Relaxed crystal structures

Ce2Co12P7 (P-6), relaxed in r2SCAN:
{"group": "P-6", "cell": {"a": 8.971, "c": 3.64}, "sites": [["Ce", "1a", 0, 0, 0], ["Ce", "1d", "1/3", "2/3", 0.5], ["Co", "3j", 0.1018, 0.3948, 0], ["Co", "3j", 0.3962, 0.2109, 0], ["Co", "3k", 0.0452, 0.7662, 0.5], ["Co", "3k", 0.5391, 0.1003, 0.5], ["P", "1e", "2/3", "1/3", 0], ["P", "3j", 0.0687, 0.6297, 0], ["P", "3k", 0.2674, 0.0385, 0.5]]}

Y2Co12P7 (P-6), relaxed in r2SCAN:
{"group": "P-6", "cell": {"a": 8.904, "c": 3.632}, "sites": [["Y", "1a", 0, 0, 0], ["Y", "1d", "1/3", "2/3", 0.5], ["Co", "3j", 0.0943, 0.393, 0], ["Co", "3j", 0.3933, 0.2143, 0], ["Co", "3k", 0.0499, 0.7652, 0.5], ["Co", "3k", 0.5475, 0.1215, 0.5], ["P", "1e", "2/3", "1/3", 0], ["P", "3j", 0.078, 0.6347, 0], ["P", "3k", 0.2632, 0.0421, 0.5]]}

Ca2Co12P7 (P-6), relaxed in r2SCAN:
{"group": "P-6", "cell": {"a": 8.929, "c": 3.592}, "sites": [["Ca", "1a", 0, 0, 0], ["Ca", "1d", "1/3", "2/3", 0.5], ["Co", "3j", 0.0931, 0.3911, 0], ["Co", "3j", 0.3938, 0.2166, 0], ["Co", "3k", 0.0505, 0.7647, 0.5], ["Co", "3k", 0.5476, 0.1246, 0.5], ["P", "1e", "2/3", "1/3", 0], ["P", "3j", 0.0794, 0.6347, 0], ["P", "3k", 0.264, 0.0428, 0.5]]}

Zr2Co12P7 (P-6), relaxed in r2SCAN:
{"group": "P-6", "cell": {"a": 8.837, "c": 3.546}, "sites": [["Zr", "1a", 0, 0, 0], ["Zr", "1d", "1/3", "2/3", 0.5], ["Co", "3j", 0.1027, 0.3958, 0], ["Co", "3j", 0.3921, 0.2136, 0], ["Co", "3k", 0.0507, 0.7698, 0.5], ["Co", "3k", 0.5348, 0.1003, 0.5], ["P", "1e", "2/3", "1/3", 0], ["P", "3j", 0.0775, 0.6282, 0], ["P", "3k", 0.2588, 0.0419, 0.5]]}

Sc2Co12P7 (P-6), relaxed in r2SCAN:
{"group": "P-6", "cell": {"a": 8.843, "c": 3.51}, "sites": [["Sc", "1a", 0, 0, 0], ["Sc", "1d", "1/3", "2/3", 0.5], ["Co", "3j", 0.1012, 0.3949, 0], ["Co", "3j", 0.3923, 0.2154, 0], ["Co", "3k", 0.0504, 0.77, 0.5], ["Co", "3k", 0.5351, 0.102, 0.5], ["P", "1e", "2/3", "1/3", 0], ["P", "3j", 0.0802, 0.6291, 0], ["P", "3k", 0.2579, 0.0422, 0.5]]}

Pr2Co12P7 (P-6), relaxed in r2SCAN:
{"group": "P-6", "cell": {"a": 9.001, "c": 3.699}, "sites": [["Pr", "1a", 0, 0, 0], ["Pr", "1d", "1/3", "2/3", 0.5], ["Co", "3j", 0.0908, 0.3916, 0], ["Co", "3j", 0.3961, 0.2137, 0], ["Co", "3k", 0.0476, 0.7611, 0.5], ["Co", "3k", 0.5519, 0.1266, 0.5], ["P", "1e", "2/3", "1/3", 0], ["P", "3j", 0.0733, 0.6372, 0], ["P", "3k", 0.2698, 0.0417, 0.5]]}

Fe12Co2P7 (P-6), relaxed in r2SCAN:
{"group": "P-6", "cell": {"a": 15.239, "c": 3.412}, "sites": [["Fe", "3j", 0.0743, 0.9637, 0], ["Fe", "3j", 0.3594, 0.8207, 0], ["Co", "3j", 0.6457, 0.6774, 0], ["Fe", "3j", 0.9317, 0.5346, 0], ["Fe", "3j", 0.2162, 0.3909, 0], ["Fe", "3j", 0.5019, 0.249, 0], ["Co", "3j", 0.7874, 0.1055, 0], ["Fe", "3k", 0.1702, 0.9182, 0.5], ["Fe", "3k", 0.4529, 0.7736, 0.5], ["Fe", "3k", 0.7424, 0.6316, 0.5], ["Fe", "3k", 0.0236, 0.4845, 0.5], ["Fe", "3k", 0.3103, 0.3434, 0.5], ["Fe", "3k", 0.5964, 0.2026, 0.5], ["Fe", "3k", 0.8815, 0.0576, 0.5], ["P", "1b", 0, 0, 0.5], ["P", "3k", 0.2853, 0.8556, 0.5], ["P", "3k", 0.857, 0.5703, 0.5], ["P", "1c", "1/3", "2/3", 0], ["P", "1e", "2/3", "1/3", 0], ["P", "3j", 0.1895, 0.2377, 0], ["P", "3j", 0.4763, 0.0962, 0], ["P", "3j", 0.8103, 0.7618, 0], ["P", "3j", 0.5236, 0.9044, 0]]}

Mn2Co12P7 (P-6), relaxed in r2SCAN:
{"group": "P-6", "cell": {"a": 8.859, "c": 3.41}, "sites": [["Mn", "1a", 0, 0, 0], ["Mn", "1d", "1/3", "2/3", 0.5], ["Co", "3j", 0.1081, 0.4023, 0], ["Co", "3j", 0.3924, 0.2122, 0], ["Co", "3k", 0.0475, 0.7761, 0.5], ["Co", "3k", 0.532, 0.0927, 0.5], ["P", "1e", "2/3", "1/3", 0], ["P", "3j", 0.0791, 0.6283, 0], ["P", "3k", 0.2561, 0.0398, 0.5]]}

Fe2Co12P7 (P-6), relaxed in r2SCAN:
{"group": "P-6", "cell": {"a": 8.824, "c": 3.41}, "sites": [["Fe", "1a", 0, 0, 0], ["Fe", "1d", "1/3", "2/3", 0.5], ["Co", "3j", 0.105, 0.3987, 0], ["Co", "3j", 0.3913, 0.2166, 0], ["Co", "3k", 0.0481, 0.7776, 0.5], ["Co", "3k", 0.5362, 0.1002, 0.5], ["P", "1e", "2/3", "1/3", 0], ["P", "3j", 0.0853, 0.6291, 0], ["P", "3k", 0.2576, 0.0416, 0.5]]}

Mn2Rh12P7 (P-6), relaxed in r2SCAN:
{"group": "P-6", "cell": {"a": 9.591, "c": 3.651}, "sites": [["Mn", "1a", 0, 0, 0], ["Mn", "1d", "1/3", "2/3", 0.5], ["Rh", "3j", 0.1258, 0.4136, 0], ["Rh", "3j", 0.3982, 0.2143, 0], ["Rh", "3k", 0.0463, 0.7917, 0.5], ["Rh", "3k", 0.5234, 0.0754, 0.5], ["P", "1e", "2/3", "1/3", 0], ["P", "3j", 0.0721, 0.6218, 0], ["P", "3k", 0.2616, 0.0419, 0.5]]}

Mn2Co12P7 (R-3), relaxed in r2SCAN:
{"group": "R-3", "cell": {"a": 9.671, "c": 8.902}, "sites": [["Mn", "6c", 0, 0, 0.2581], ["Co", "18f", 0.1441, 0.4309, 0.2523], ["Co", "18f", 0.1476, 0.431, 0.7536], ["P", "3a", 0, 0, 0], ["P", "18f", 0.1323, 0.4164, 0.0053]]}

Mn2Co12P7 (P21/m), relaxed in r2SCAN:
{"group": "P2_1/m", "cell": {"a": 17.722, "b": 3.407, "c": 8.862, "beta": 119.99}, "sites": [["Mn", "2e", 0.4152, 0.75, 0.6642], ["Mn", "2e", 0.0819, 0.25, 0.3309], ["Co", "2e", 0.4711, 0.75, 0.0681], ["Co", "2e", 0.2147, 0.75, 0.3713], ["Co", "2e", 0.0626, 0.75, 0.5577], ["Co", "2e", 0.1132, 0.75, 0.8778], ["Co", "2e", 0.3107, 0.75, 0.8459], ["Co", "2e", 0.326, 0.75, 0.2728], ["Co", "2e", 0.4392, 0.25, 0.4425], ["Co", "2e", 0.0289, 0.25, 0.9366], ["Co", "2e", 0.2802, 0.25, 0.618], ["Co", "2e", 0.1822, 0.25, 0.7576], ["Co", "2e", 0.3706, 0.25, 0.1053], ["Co", "2e", 0.1968, 0.25, 0.1336], ["P", "2e", 0.2502, 0.75, -0.0011], ["P", "2e", 0.4555, 0.75, 0.2935], ["P", "2e", 0.1029, 0.75, 0.1157], ["P", "2e", 0.1905, 0.75, 0.5866], ["P", "2e", 0.044, 0.25, 0.705], ["P", "2e", 0.3972, 0.25, 0.8813], ["P", "2e", 0.3076, 0.25, 0.4093]]}
